Relaxed structures from a DFT study of the 180° domain wall on (11-20) in wurtzite Zn0.917Cd0.083O

They can include metastable forms and reference structures, such as a clean host or a free molecule. Learned potentials proposed many of the starting structures, and made any amorphous part.

The alloy with the wall at one place (Cd10O120Zn110), relaxed in r2SCAN+rVV10:
240
Lattice="10.4756 0 0.0006 0 11.2759 0.0073 -0.0007 2.8346 24.5727" pbc="T T T"
O 5.432 10.518 0.707
Zn 7.486 4.964 0.823
O 8.103 8.565 0.834
Zn 4.821 8.721 0.839
Cd 7.688 10.65 0.784
O 2.773 3.124 0.9
O 8.068 3.107 0.85
Zn 10.102 3.127 0.896
Zn 4.813 3.182 0.91
O 0.187 4.977 0.884
Zn 2.209 4.975 0.888
O 5.448 5.011 0.873
O 2.772 8.741 0.858
Zn 10.109 8.684 0.876
O 0.06 10.604 0.864
Zn 2.138 10.572 0.865
Zn 4.759 5.947 2.437
O 8.122 5.968 2.356
O 5.427 7.8 2.447
Cd 4.827 0.288 2.466
Zn 10.091 0.3 2.539
O 0.189 2.176 2.5
Zn 2.156 2.175 2.492
Zn 7.485 2.209 2.498
O 5.518 2.337 2.514
O 2.783 5.936 2.489
Zn 10.079 5.933 2.487
O 0.236 7.801 2.5
Zn 2.205 7.814 2.487
Zn 7.408 7.789 2.458
O 2.631 11.544 2.491
O 8.106 0.357 2.649
O 2.778 3.091 4.127
Zn 4.755 3.116 4.135
O 0.202 4.99 4.123
Zn 2.195 4.983 4.117
O 5.225 5.003 4.076
O 2.838 8.739 4.119
Zn 4.818 8.698 4.091
O 8.065 8.726 4.071
Zn 10.039 8.74 4.096
O 0.2 10.605 4.147
O 8.146 2.986 4.166
Zn 10.097 3.101 4.151
Cd 7.392 5.007 4.154
Zn 2.174 10.599 4.154
Zn 7.464 10.604 4.188
O 5.493 10.528 4.272
O 5.508 7.693 5.62
O 5.448 2.179 5.714
Zn 4.739 5.904 5.73
O 0.188 7.824 5.72
Zn 2.156 7.809 5.725
Zn 7.472 7.835 5.727
Zn 10.058 11.573 5.749
Zn 7.431 2.13 5.766
O 0.233 2.157 5.769
Zn 2.202 2.157 5.766
O 2.763 5.93 5.764
Zn 10.11 5.936 5.764
O 2.83 11.557 5.752
Zn 4.811 11.598 5.763
O 8.095 11.559 5.782
O 8.161 6.02 5.902
O 5.511 4.909 7.226
O 8.052 8.797 7.34
Zn 10.047 8.766 7.339
O 2.842 3.109 7.375
Zn 4.825 3.077 7.352
O 8.066 3.1 7.372
Zn 10.043 3.088 7.375
O 0.182 4.959 7.38
Zn 2.151 4.96 7.374
Zn 7.478 4.979 7.4
O 2.661 8.757 7.369
Cd 4.841 8.807 7.356
O 0.189 10.64 7.376
Zn 2.16 10.659 7.387
Zn 7.477 10.677 7.415
O 5.519 10.857 7.424
O 0.228 2.178 8.993
Zn 2.201 2.182 8.999
O 5.438 2.246 9.03
Zn 7.417 2.197 8.996
O 2.659 5.921 9.009
Cd 4.837 5.896 9.036
O 8.043 5.917 9.047
Zn 10.041 5.904 9
O 0.144 7.789 8.952
Zn 2.116 7.806 8.999
Zn 7.538 7.827 8.975
O 2.834 11.584 8.995
O 8.088 11.632 9.012
Zn 10.057 11.593 8.987
Zn 4.808 11.652 9.052
O 5.589 7.91 9.174
O 8.171 8.903 10.481
O 2.821 3.099 10.638
O 8.088 3.066 10.625
Zn 10.059 3.078 10.628
O 0.19 4.945 10.606
O 2.806 8.757 10.594
Zn 10.124 8.793 10.573
Zn 2.218 10.644 10.624
O 0.25 10.658 10.584
O 5.439 10.677 10.648
Zn 7.418 10.695 10.603
Zn 4.797 3.09 10.693
Zn 7.47 4.926 10.664
Zn 2.159 4.957 10.654
Zn 4.788 8.819 10.693
O 5.512 4.899 10.835
O 0.209 7.776 12.147
O 0.199 2.14 12.238
Zn 2.232 2.124 12.239
Zn 7.455 2.17 12.24
O 2.773 5.912 12.247
Zn 10.139 5.914 12.216
Zn 2.261 7.784 12.211
Cd 7.536 7.831 12.22
O 2.818 11.554 12.245
O 8.019 11.591 12.239
Zn 10.046 11.578 12.164
O 5.426 2.154 12.276
O 8.132 5.793 12.256
Zn 4.817 5.958 12.299
O 5.262 7.836 12.309
Zn 4.855 11.593 12.269
O 10.061 10.526 13.815
Zn 0.241 3.141 13.933
O 10.175 4.988 13.946
Zn 0.215 8.71 13.877
O 2.252 8.74 13.949
O 2.27 3.095 13.959
O 7.486 3.123 13.96
Zn 5.463 3.154 13.968
Zn 8.146 4.941 14.01
Zn 2.81 4.962 13.985
O 4.834 4.978 13.997
Zn 5.412 8.791 14.011
Zn 2.867 10.583 13.967
O 4.889 10.648 13.982
Zn 8.049 10.661 13.977
O 7.406 8.854 14.12
O 10.031 7.722 15.41
Zn 2.901 7.792 15.548
Cd 0.254 11.612 15.549
Zn 2.923 2.201 15.577
O 4.895 2.184 15.569
Zn 8.078 2.218 15.582
O 10.037 2.383 15.584
Zn 0.263 5.902 15.566
O 2.237 5.938 15.586
Zn 5.504 5.926 15.558
O 7.483 5.918 15.574
O 4.87 7.783 15.577
Zn 8.074 7.798 15.599
O 2.43 11.573 15.589
Zn 5.505 11.594 15.573
O 7.499 11.615 15.6
O 4.851 4.98 17.15
O 2.241 3.128 17.19
Zn 5.502 3.135 17.178
Zn 0.265 3.181 17.226
O 7.476 3.15 17.208
Zn 2.883 5.002 17.205
Zn 8.124 5.009 17.207
O 10.101 5.049 17.228
Cd 0.248 8.722 17.206
Zn 5.508 8.732 17.174
O 7.504 8.735 17.249
O 2.422 8.765 17.193
Zn 2.977 10.645 17.236
O 4.958 10.629 17.215
Zn 8.014 10.645 17.246
O 9.964 10.729 17.364
O 4.848 7.722 18.714
Zn 2.867 2.193 18.817
O 4.837 2.203 18.766
Zn 8.131 2.196 18.794
O 10.108 2.228 18.838
O 2.24 5.928 18.827
Zn 5.505 5.884 18.762
O 7.482 5.929 18.83
Zn 2.887 7.791 18.84
O 2.241 11.59 18.806
Zn 5.497 11.639 18.819
Zn 0.272 5.894 18.882
Zn 8.126 7.79 18.866
Zn 0.267 11.637 18.886
O 7.467 11.619 18.871
O 10.085 7.72 19.016
O 4.804 4.92 20.309
Zn 5.492 3.091 20.389
O 7.471 3.136 20.394
Zn 2.846 4.977 20.45
Zn 8.16 4.982 20.422
Zn 0.27 3.103 20.48
O 2.238 3.098 20.456
O 10.136 4.964 20.501
Zn 0.28 8.79 20.506
O 2.277 8.776 20.451
Cd 5.492 8.824 20.46
O 7.666 8.812 20.471
Zn 2.831 10.683 20.462
Zn 8.175 10.702 20.458
O 10.152 10.669 20.499
O 4.786 10.865 20.459
O 7.679 5.991 22.034
O 4.841 13.507 22.036
Zn 8.104 13.476 22.003
Zn 0.275 5.934 22.103
O 2.268 5.914 22.1
Cd 5.506 5.891 22.115
Zn 2.783 7.826 22.129
O 10.2 7.822 22.136
Zn 8.227 7.859 22.084
Zn 0.269 11.608 22.124
O 2.237 11.607 22.102
O 7.481 11.605 22.087
Zn 5.494 11.652 22.109
Zn 2.87 13.475 22.101
O 10.08 13.459 22.096
O 4.726 7.89 22.241
O 7.456 3.279 23.485
Zn 5.448 3.13 23.646
Zn 8.102 10.588 23.646
Zn 0.193 3.138 23.696
O 2.21 3.107 23.715
O 10.184 5.013 23.744
Zn 8.162 5.059 23.67
O 7.489 8.749 23.655
Zn 0.232 8.791 23.742
O 2.247 8.792 23.745
Zn 5.457 8.836 23.743
Zn 2.83 10.635 23.688
O 10.139 10.635 23.695
O 4.856 10.669 23.672
Zn 2.781 4.971 23.759
O 4.782 4.913 23.889

The alloy with the wall at one place (Cd10O120Zn110), relaxed in r2SCAN+rVV10:
240
Lattice="10.4756 0 0 0 11.2759 0.0064 -0.0023 2.8326 24.5709" pbc="T T T"
O 0.267 10.535 0.719
O 2.806 3.121 0.837
Zn 10.088 3.148 0.816
O 0.192 4.987 0.807
O 2.849 8.742 0.839
Zn 10.133 8.714 0.798
Zn 2.276 10.598 0.834
Zn 4.826 3.112 0.873
O 8.056 3.057 0.87
O 5.421 4.946 0.921
Zn 7.445 4.896 0.918
Zn 2.22 4.969 0.864
Zn 4.855 8.749 0.866
O 5.398 10.603 0.867
Zn 7.425 10.614 0.904
O 8.119 8.822 1.03
O 0.29 7.7 2.322
Cd 10.046 0.33 2.445
Zn 10.054 5.881 2.431
Zn 2.245 7.783 2.437
O 5.421 7.775 2.447
O 2.805 0.297 2.461
Zn 4.798 0.287 2.465
O 7.871 0.307 2.525
Zn 2.231 2.193 2.463
O 5.402 2.154 2.472
Zn 7.377 2.196 2.487
O 0.276 2.375 2.467
O 2.825 5.902 2.478
Zn 4.794 5.914 2.481
O 8.071 5.921 2.467
Zn 7.396 7.774 2.504
O 2.822 3.119 4.108
Zn 4.795 3.119 4.076
O 8.073 3.126 4.08
Zn 10.051 3.163 4.116
O 0.2 5.035 4.108
Zn 2.173 4.985 4.1
O 5.462 4.96 4.055
Zn 7.434 4.993 4.101
O 2.799 8.716 4.104
Zn 4.795 8.715 4.063
Cd 10.051 8.707 4.099
O 7.878 8.751 4.133
Zn 2.284 10.631 4.131
O 5.345 10.608 4.108
Zn 7.328 10.626 4.148
O 0.339 10.715 4.257
O 5.446 7.701 5.603
O 0.209 2.215 5.726
Zn 2.184 2.181 5.72
O 5.459 2.185 5.664
Zn 7.433 2.174 5.682
O 2.817 5.903 5.732
Zn 4.793 5.862 5.664
O 8.073 5.919 5.714
Zn 2.186 7.775 5.743
Zn 4.801 11.621 5.707
O 8.074 11.583 5.701
Zn 10.043 5.882 5.768
Zn 7.409 7.768 5.758
O 2.832 11.591 5.768
Zn 10.048 11.625 5.787
O 0.229 7.708 5.906
O 5.506 4.898 7.203
O 2.832 3.115 7.343
Zn 4.81 3.073 7.288
O 8.072 3.083 7.299
Zn 2.144 4.968 7.337
Zn 7.468 4.955 7.327
Cd 4.808 8.815 7.346
O 8.038 8.775 7.337
Zn 7.488 10.675 7.349
O 5.53 10.85 7.34
Zn 10.039 3.088 7.369
O 0.171 4.953 7.391
O 2.636 8.772 7.377
Zn 10.039 8.77 7.403
O 0.148 10.655 7.404
Zn 2.123 10.67 7.362
Zn 7.419 2.181 8.923
O 8.043 5.927 8.949
O 0.244 2.159 8.964
Zn 2.215 2.18 8.969
O 5.442 2.22 8.952
O 2.636 5.934 8.982
Cd 4.812 5.856 9.016
Zn 10.037 5.932 8.992
O 0.126 7.815 9.034
Zn 2.097 7.821 9.012
Zn 7.516 7.817 8.989
O 2.824 11.58 8.979
Zn 4.801 11.635 8.977
O 8.066 11.593 9.001
Zn 10.041 11.591 9.042
O 5.568 7.864 9.123
O 8.162 3.193 10.405
O 5.394 10.628 10.533
Zn 7.42 10.562 10.533
O 2.779 3.141 10.589
Zn 4.815 3.088 10.578
Zn 10.168 3.142 10.557
O 0.133 5.026 10.631
Zn 2.154 4.978 10.615
Zn 7.528 5.004 10.607
O 2.781 8.749 10.597
Zn 4.815 8.791 10.626
O 8.091 8.757 10.589
Zn 10.103 8.799 10.639
O 0.209 10.643 10.619
Zn 2.242 10.617 10.583
O 5.526 4.86 10.79
O 4.819 2.038 12.214
Zn 2.782 2.148 12.309
Cd 8.035 2.155 12.279
O 10.315 2.204 12.287
O 2.216 5.949 12.325
Zn 2.828 7.785 12.331
O 4.853 7.814 12.318
Zn 8.086 7.816 12.307
O 7.426 11.403 12.302
O 2.283 11.548 12.322
Zn 5.409 11.485 12.295
Zn 0.261 11.588 12.347
O 7.563 5.944 12.355
Zn 0.187 5.977 12.355
Zn 5.519 5.999 12.375
O 10.122 7.837 12.362
O 7.407 8.803 13.827
Zn 2.819 5.033 13.94
Zn 0.31 8.781 13.937
O 2.283 8.756 13.943
Zn 5.443 8.759 13.919
Zn 2.872 10.636 13.948
O 4.84 10.627 13.938
Zn 8.118 10.619 13.928
O 10.097 10.638 13.937
Zn 0.295 3.128 13.951
O 2.305 3.118 13.96
Cd 5.41 3.122 13.976
Zn 8.168 5.014 13.978
O 10.148 5.003 13.977
O 4.775 5.175 13.958
O 7.585 3.166 14.104
Zn 2.84 2.154 15.617
O 10.135 2.18 15.574
O 7.417 5.785 15.614
Zn 0.302 5.931 15.605
O 2.269 5.94 15.604
Zn 5.455 5.953 15.608
Zn 2.885 7.818 15.581
O 4.877 7.826 15.552
Cd 8.108 7.83 15.62
O 10.28 7.829 15.581
Zn 5.516 11.523 15.551
Zn 0.249 11.575 15.559
O 2.215 11.565 15.555
O 7.504 11.556 15.568
Zn 8.153 2.153 15.661
O 4.804 2.059 15.772
O 4.795 10.548 17.081
Zn 0.254 3.14 17.193
O 2.219 3.138 17.203
Zn 5.507 3.141 17.242
Zn 2.883 4.993 17.218
O 4.855 4.99 17.204
Zn 8.106 4.956 17.241
O 10.086 5.007 17.207
Zn 5.451 8.725 17.197
Zn 0.31 8.77 17.225
O 2.272 8.754 17.209
Zn 2.841 10.639 17.18
O 10.14 10.633 17.189
Zn 8.163 10.658 17.201
O 7.486 3.087 17.262
O 7.414 8.859 17.401
O 4.797 7.715 18.727
Zn 2.832 2.224 18.84
O 10.145 2.208 18.828
Zn 0.26 5.929 18.829
O 2.232 5.914 18.84
Zn 5.499 5.895 18.827
O 7.486 5.956 18.836
Zn 2.838 7.792 18.83
O 10.138 7.812 18.822
Zn 0.264 11.603 18.805
O 2.255 11.604 18.807
Cd 5.507 11.631 18.809
O 7.685 11.611 18.832
Zn 8.17 2.224 18.89
O 4.786 2.392 18.895
Zn 8.162 7.811 18.876
Zn 0.265 3.152 20.45
O 10.203 10.65 20.449
Zn 8.225 10.653 20.448
O 2.232 3.148 20.476
Zn 5.501 3.195 20.513
O 7.478 3.171 20.462
Zn 2.889 5.011 20.465
Zn 8.12 5.025 20.456
O 10.095 5.015 20.454
O 4.866 5.059 20.495
Zn 0.254 8.747 20.46
O 2.246 8.738 20.462
Cd 5.525 8.715 20.507
O 7.704 8.762 20.532
Zn 2.764 10.646 20.462
O 4.707 10.703 20.585
O 7.403 11.693 21.893
O 10.088 13.474 22.049
Zn 0.261 5.913 22.093
O 2.228 5.922 22.088
O 7.49 5.901 22.1
Zn 8.191 7.74 22.143
Zn 2.814 7.8 22.111
O 10.162 7.795 22.095
Zn 0.272 11.618 22.086
O 2.248 11.617 22.111
Zn 5.437 11.651 22.099
Zn 2.876 13.482 22.08
O 4.849 13.515 22.109
Zn 8.111 13.508 22.078
Zn 5.512 5.907 22.151
O 4.764 7.699 22.262
Zn 0.266 3.143 23.634
O 10.153 10.636 23.648
Zn 5.452 3.135 23.726
O 7.492 3.097 23.723
O 2.292 3.151 23.689
Zn 8.074 4.95 23.713
Zn 2.86 5 23.689
O 4.89 4.975 23.746
O 10.106 4.977 23.695
O 7.427 8.559 23.714
Zn 0.258 8.806 23.673
O 2.289 8.796 23.716
Zn 2.88 10.638 23.679
O 4.966 10.626 23.719
Cd 7.891 10.638 23.706
Zn 5.399 8.719 23.766

The alloy with the wall at one place (Cd10O120Zn110), relaxed in r2SCAN+rVV10:
240
Lattice="10.4756 0 0 0 11.2759 0 -0.0024 2.8464 24.5693" pbc="T T T"
O 0.268 10.534 0.722
O 2.807 3.119 0.839
Zn 10.089 3.148 0.818
O 0.193 4.986 0.81
O 2.85 8.739 0.841
Zn 10.134 8.714 0.8
Zn 2.277 10.596 0.835
Zn 4.828 3.112 0.87
O 8.057 3.056 0.872
O 5.422 4.945 0.915
Zn 7.446 4.896 0.915
Zn 2.221 4.967 0.867
Zn 4.857 8.75 0.862
O 5.398 10.604 0.866
Zn 7.425 10.615 0.905
O 8.12 8.822 1.028
O 0.29 7.7 2.325
Cd 10.046 0.329 2.447
Zn 10.056 5.88 2.433
Zn 2.244 7.78 2.437
O 5.421 7.773 2.443
O 2.804 0.294 2.463
Zn 4.797 0.286 2.464
O 7.87 0.307 2.528
Zn 2.23 2.19 2.463
O 5.403 2.152 2.467
Zn 7.378 2.196 2.489
O 0.275 2.374 2.471
O 2.823 5.898 2.484
Zn 4.793 5.914 2.472
O 8.072 5.921 2.465
Zn 7.396 7.774 2.502
O 5.462 4.957 4.044
O 2.822 3.113 4.111
Zn 4.795 3.117 4.07
O 8.072 3.126 4.083
Zn 10.05 3.162 4.119
O 0.201 5.033 4.11
Zn 2.174 4.98 4.108
Zn 7.433 4.994 4.097
O 2.798 8.712 4.107
Zn 4.795 8.713 4.058
Cd 10.046 8.707 4.102
O 7.874 8.752 4.131
Zn 2.282 10.628 4.132
O 5.342 10.605 4.107
Zn 7.326 10.627 4.152
O 0.336 10.715 4.262
Zn 4.789 5.864 5.646
O 5.444 7.699 5.598
O 0.202 2.214 5.733
Zn 2.175 2.171 5.716
O 5.46 2.177 5.651
Zn 7.433 2.172 5.685
O 2.816 5.896 5.743
O 8.078 5.922 5.706
Zn 2.179 7.766 5.738
Zn 4.798 11.617 5.707
O 8.068 11.581 5.708
Zn 10.048 5.882 5.769
Zn 7.407 7.771 5.759
O 2.83 11.582 5.772
Zn 10.04 11.624 5.788
O 0.226 7.709 5.908
O 5.516 4.869 7.16
O 2.815 3.11 7.34
Zn 4.79 3.059 7.271
O 8.081 3.081 7.308
Zn 7.479 4.949 7.312
Cd 4.775 8.825 7.329
O 8.053 8.785 7.327
O 5.529 10.845 7.342
Zn 10.051 3.092 7.384
O 0.187 4.956 7.394
Zn 2.168 4.972 7.374
O 2.607 8.757 7.387
Zn 10.05 8.772 7.415
O 0.146 10.658 7.409
Zn 2.12 10.662 7.373
Zn 7.486 10.676 7.368
O 5.377 2.201 8.921
Zn 7.404 2.164 8.89
O 8.022 5.927 8.926
O 0.207 2.187 8.991
Zn 2.247 2.163 8.959
O 2.662 5.914 9.017
Cd 4.936 5.852 8.968
Zn 10.076 5.932 8.976
O 0.074 7.81 9.048
Zn 2.113 7.768 8.996
Zn 7.557 7.817 8.955
O 2.787 11.573 8.975
Zn 4.82 11.625 8.974
O 8.053 11.611 8.995
Zn 10.087 11.626 9.018
O 5.558 7.869 9.059
O 7.403 3.233 10.532
O 4.859 10.594 10.641
O 2.288 3.122 10.678
Zn 5.389 3.107 10.662
Zn 0.277 3.178 10.694
Zn 8.051 5.037 10.689
O 10.082 4.997 10.725
O 2.211 8.747 10.706
O 7.585 8.734 10.689
Zn 2.835 10.58 10.686
Zn 8.093 10.592 10.681
O 10.121 10.647 10.725
Zn 2.787 4.993 10.762
Zn 0.18 8.781 10.754
Zn 5.548 8.793 10.751
O 4.787 4.92 10.907
O 4.8 2.05 12.173
Cd 8.162 2.179 12.238
Zn 2.823 2.147 12.29
O 10.339 2.186 12.328
Zn 0.223 5.949 12.328
O 7.493 5.933 12.343
O 2.19 5.967 12.341
Zn 2.872 7.817 12.297
O 4.848 7.84 12.294
Zn 8.126 7.809 12.312
O 7.414 11.434 12.289
Zn 0.307 11.548 12.326
O 2.273 11.531 12.306
Zn 5.452 11.497 12.265
Zn 5.506 5.99 12.36
O 10.098 7.821 12.366
O 7.408 8.809 13.827
Zn 0.318 8.773 13.947
O 2.291 8.755 13.942
Zn 5.443 8.771 13.924
O 4.852 10.645 13.927
Zn 8.116 10.63 13.926
O 10.098 10.629 13.94
Zn 0.322 3.133 13.988
O 2.324 3.117 13.96
Cd 5.42 3.117 13.954
Zn 2.828 5.037 13.956
Zn 8.159 5.005 13.973
O 10.141 5.001 13.973
O 4.78 5.176 13.973
Zn 2.884 10.636 13.953
O 7.593 3.151 14.078
O 4.879 7.83 15.55
Zn 5.52 11.528 15.547
Zn 2.852 2.156 15.619
Zn 8.152 2.16 15.649
O 10.136 2.177 15.587
O 7.424 5.787 15.609
Zn 0.296 5.927 15.601
O 2.264 5.943 15.611
Zn 5.461 5.956 15.614
Zn 2.885 7.819 15.579
Cd 8.106 7.837 15.62
O 10.279 7.826 15.585
Zn 0.25 11.571 15.555
O 2.218 11.569 15.552
O 7.508 11.56 15.568
O 4.815 2.068 15.761
O 4.796 10.553 17.076
Zn 0.258 3.139 17.202
O 2.224 3.138 17.204
Zn 5.51 3.145 17.237
Zn 2.885 4.994 17.222
O 4.857 4.994 17.208
Zn 8.11 4.959 17.239
O 10.089 5.005 17.209
Zn 5.451 8.73 17.196
Zn 0.312 8.77 17.227
O 2.274 8.755 17.209
Zn 2.841 10.641 17.178
O 10.144 10.632 17.19
Zn 8.167 10.661 17.2
O 7.49 3.089 17.256
O 7.414 8.863 17.403
O 4.799 7.718 18.726
Zn 2.836 2.224 18.842
O 10.146 2.208 18.834
Zn 0.263 5.93 18.829
O 2.234 5.916 18.843
Zn 5.501 5.898 18.829
O 7.489 5.958 18.835
Zn 2.84 7.793 18.83
O 10.14 7.812 18.823
Zn 0.266 11.603 18.806
O 2.257 11.605 18.807
Cd 5.51 11.632 18.805
O 7.687 11.614 18.831
Zn 8.171 2.227 18.885
O 4.79 2.394 18.89
Zn 8.164 7.813 18.875
Zn 8.227 10.655 20.446
O 2.234 3.148 20.477
Zn 0.267 3.153 20.453
Zn 5.504 3.196 20.51
O 7.481 3.172 20.46
Zn 2.892 5.011 20.466
Zn 8.123 5.026 20.455
O 10.097 5.016 20.455
O 4.868 5.06 20.495
Zn 0.257 8.747 20.462
O 2.248 8.739 20.464
Cd 5.527 8.717 20.505
O 7.706 8.764 20.533
Zn 2.766 10.647 20.461
O 10.205 10.65 20.45
O 4.709 10.706 20.582
O 7.406 11.694 21.893
Zn 0.262 5.914 22.094
O 2.229 5.922 22.09
O 7.493 5.901 22.1
Zn 8.194 7.741 22.141
Zn 2.816 7.8 22.111
O 10.164 7.796 22.097
Zn 0.275 11.619 22.087
O 2.251 11.616 22.111
Zn 5.44 11.652 22.096
Zn 2.878 13.482 22.08
O 4.852 13.516 22.107
Zn 8.113 13.509 22.076
O 10.09 13.474 22.052
Zn 5.515 5.908 22.151
O 4.767 7.7 22.259
Zn 0.267 3.142 23.636
O 2.293 3.149 23.691
Zn 5.455 3.136 23.724
O 7.495 3.097 23.724
Zn 2.86 4.998 23.69
O 4.89 4.975 23.744
Zn 8.076 4.95 23.713
O 10.109 4.977 23.698
O 7.429 8.56 23.713
Zn 0.261 8.805 23.675
O 2.292 8.793 23.718
Zn 2.881 10.636 23.678
O 4.966 10.627 23.716
Cd 7.897 10.639 23.703
O 10.159 10.636 23.651
Zn 5.402 8.72 23.762

The alloy with the wall at one place (Cd10O120Zn110), relaxed in r2SCAN+rVV10:
240
Lattice="10.4756 0 0 0 11.2759 0 -0.0024 2.8464 24.5693" pbc="T T T"
O 0.272 10.533 0.727
O 2.811 3.121 0.845
Zn 10.093 3.146 0.823
O 0.196 4.985 0.815
O 2.854 8.742 0.846
Zn 10.138 8.713 0.806
Zn 2.282 10.599 0.84
Zn 4.831 3.112 0.879
O 8.061 3.057 0.877
O 5.427 4.945 0.926
Zn 7.451 4.897 0.922
Zn 2.225 4.969 0.87
Zn 4.861 8.748 0.87
O 5.403 10.602 0.874
Zn 7.43 10.614 0.909
O 8.123 8.822 1.035
O 0.296 7.698 2.33
Zn 10.061 5.878 2.439
Zn 2.251 7.782 2.442
O 2.811 0.296 2.468
Zn 4.804 0.286 2.472
O 7.878 0.307 2.53
Cd 10.054 0.328 2.455
Zn 2.237 2.192 2.469
O 5.408 2.153 2.478
Zn 7.383 2.195 2.493
O 0.282 2.373 2.475
O 2.83 5.901 2.484
Zn 4.8 5.912 2.486
O 8.077 5.919 2.474
O 5.427 7.773 2.451
Zn 7.401 7.772 2.509
O 2.829 3.116 4.115
Zn 4.801 3.118 4.081
O 8.08 3.124 4.085
Zn 10.058 3.159 4.125
O 0.206 5.032 4.116
Zn 2.179 4.982 4.105
O 5.468 4.958 4.06
Zn 7.44 4.991 4.106
O 2.807 8.713 4.11
Zn 4.803 8.714 4.066
O 7.885 8.749 4.138
Cd 10.058 8.703 4.109
Zn 2.293 10.629 4.136
O 5.352 10.607 4.116
Zn 7.336 10.624 4.153
O 0.348 10.711 4.266
O 5.454 7.698 5.605
O 0.217 2.212 5.736
Zn 2.191 2.178 5.726
O 5.466 2.184 5.669
Zn 7.44 2.172 5.687
O 2.825 5.899 5.737
Zn 4.8 5.86 5.667
O 8.079 5.916 5.72
Zn 2.192 7.771 5.746
Zn 4.81 11.62 5.715
O 8.082 11.581 5.706
Zn 10.049 5.876 5.777
Zn 7.418 7.766 5.763
O 2.842 11.59 5.773
Zn 10.057 11.621 5.793
O 0.237 7.701 5.915
O 5.515 4.894 7.207
Zn 4.816 3.069 7.295
O 8.082 3.079 7.303
Zn 2.148 4.966 7.342
Zn 7.479 4.952 7.334
Cd 4.811 8.819 7.342
O 8.052 8.775 7.338
O 2.836 3.113 7.352
Zn 10.05 3.077 7.385
O 0.175 4.946 7.402
O 2.64 8.77 7.381
Zn 10.052 8.764 7.415
O 0.162 10.65 7.41
Zn 2.137 10.672 7.371
Zn 7.499 10.674 7.356
O 5.541 10.851 7.351
Zn 7.422 2.18 8.922
O 0.251 2.152 8.986
Zn 2.223 2.171 8.972
O 5.444 2.231 8.961
O 2.644 5.931 8.982
Cd 4.822 5.864 9.007
O 8.045 5.925 8.956
Zn 10.04 5.921 9.002
O 0.126 7.808 9.049
Zn 2.096 7.817 9.008
Zn 7.52 7.819 8.98
O 2.851 11.575 8.983
Zn 4.832 11.634 8.994
O 8.07 11.589 9.006
Zn 10.044 11.581 9.041
O 5.572 7.877 9.119
O 8.174 3.218 10.398
O 2.797 3.123 10.614
Zn 4.783 3.095 10.601
Zn 10.127 3.125 10.588
O 0.177 5.012 10.648
Zn 2.145 4.987 10.635
Zn 7.486 5.028 10.634
O 2.822 8.749 10.598
O 8.092 8.732 10.614
Zn 4.798 8.781 10.646
O 0.251 10.615 10.613
Zn 2.218 10.626 10.593
O 5.447 10.632 10.575
Zn 7.425 10.578 10.583
Zn 10.053 8.767 10.68
O 5.525 4.889 10.825
O 5.367 2.061 12.119
O 0.167 2.172 12.242
Zn 2.225 2.157 12.229
Cd 7.61 2.164 12.177
O 2.765 5.938 12.217
Zn 2.248 7.807 12.216
O 5.392 7.821 12.229
Zn 7.425 7.793 12.186
O 8.17 11.39 12.175
Zn 4.802 11.517 12.182
Zn 10.177 11.543 12.238
O 2.76 11.565 12.228
Zn 4.809 5.984 12.258
O 8.072 5.956 12.264
Zn 10.103 5.979 12.256
O 0.218 7.825 12.267
O 7.426 8.83 13.843
O 2.335 8.754 13.947
Zn 5.412 8.787 13.942
O 4.858 10.647 13.931
Zn 0.228 3.129 13.978
O 2.291 3.115 13.968
Cd 5.311 3.117 13.987
Zn 2.754 5.023 13.971
Zn 8.115 4.989 13.988
O 10.159 4.999 13.977
O 4.755 5.165 14.012
Zn 0.308 8.787 13.983
Zn 2.833 10.632 13.974
Zn 8.118 10.617 13.956
O 10.16 10.621 13.984
O 7.562 3.154 14.081
Zn 5.512 11.528 15.545
Zn 2.825 2.162 15.625
Zn 8.125 2.164 15.643
O 10.112 2.18 15.59
O 7.42 5.785 15.618
Zn 0.282 5.924 15.603
O 2.25 5.948 15.613
Zn 5.46 5.959 15.617
Zn 2.891 7.814 15.582
O 4.882 7.831 15.556
Cd 8.104 7.829 15.607
O 10.277 7.822 15.593
Zn 0.253 11.585 15.579
O 2.219 11.573 15.567
O 7.502 11.56 15.565
O 4.79 2.057 15.792
O 4.799 10.549 17.08
Zn 0.244 3.144 17.205
O 2.21 3.143 17.211
Zn 2.88 4.997 17.225
O 4.851 4.998 17.215
Zn 8.103 4.957 17.25
O 10.08 5.009 17.216
Zn 5.46 8.729 17.203
Zn 0.31 8.773 17.235
O 2.272 8.754 17.21
Zn 2.846 10.637 17.19
O 10.14 10.635 17.204
Zn 8.165 10.66 17.203
O 7.481 3.089 17.261
Zn 5.503 3.15 17.25
O 7.422 8.86 17.399
O 4.798 7.721 18.73
Zn 2.829 2.228 18.847
O 10.141 2.209 18.838
Zn 0.26 5.932 18.835
O 2.231 5.918 18.846
Zn 5.496 5.899 18.837
O 7.484 5.959 18.842
Zn 2.839 7.796 18.834
O 10.139 7.814 18.829
Zn 0.264 11.606 18.817
O 2.256 11.607 18.811
Cd 5.504 11.636 18.809
O 7.681 11.612 18.833
Zn 8.166 2.225 18.89
O 4.783 2.397 18.902
Zn 8.163 7.814 18.878
Zn 0.262 3.155 20.458
O 2.229 3.151 20.483
Zn 5.501 3.197 20.52
O 7.478 3.173 20.464
Zn 2.888 5.013 20.471
Zn 8.119 5.027 20.461
O 10.094 5.018 20.459
O 4.865 5.061 20.503
Zn 0.254 8.748 20.468
O 2.246 8.741 20.467
Cd 5.524 8.718 20.513
O 7.704 8.764 20.536
Zn 2.763 10.649 20.468
Zn 8.224 10.655 20.451
O 10.201 10.651 20.458
O 4.707 10.707 20.587
O 7.403 11.694 21.897
Zn 0.261 5.914 22.099
O 2.228 5.924 22.095
O 7.491 5.902 22.106
Zn 8.193 7.742 22.146
Zn 2.814 7.801 22.115
O 10.163 7.796 22.102
Zn 0.273 11.62 22.095
O 2.248 11.618 22.117
Zn 5.437 11.652 22.102
Zn 2.876 13.484 22.086
O 4.849 13.516 22.116
Zn 8.111 13.509 22.081
O 10.088 13.475 22.057
Zn 5.514 5.909 22.158
O 4.765 7.701 22.267
Zn 0.266 3.142 23.641
Zn 5.454 3.135 23.732
O 7.494 3.098 23.728
O 2.292 3.152 23.696
Zn 2.861 5.001 23.695
Zn 8.076 4.951 23.718
O 10.108 4.977 23.701
O 7.429 8.561 23.718
Zn 0.26 8.805 23.68
O 2.291 8.796 23.721
Zn 2.881 10.639 23.685
O 4.966 10.626 23.722
Cd 7.895 10.64 23.709
O 10.157 10.636 23.656
O 4.891 4.975 23.752
Zn 5.401 8.719 23.772
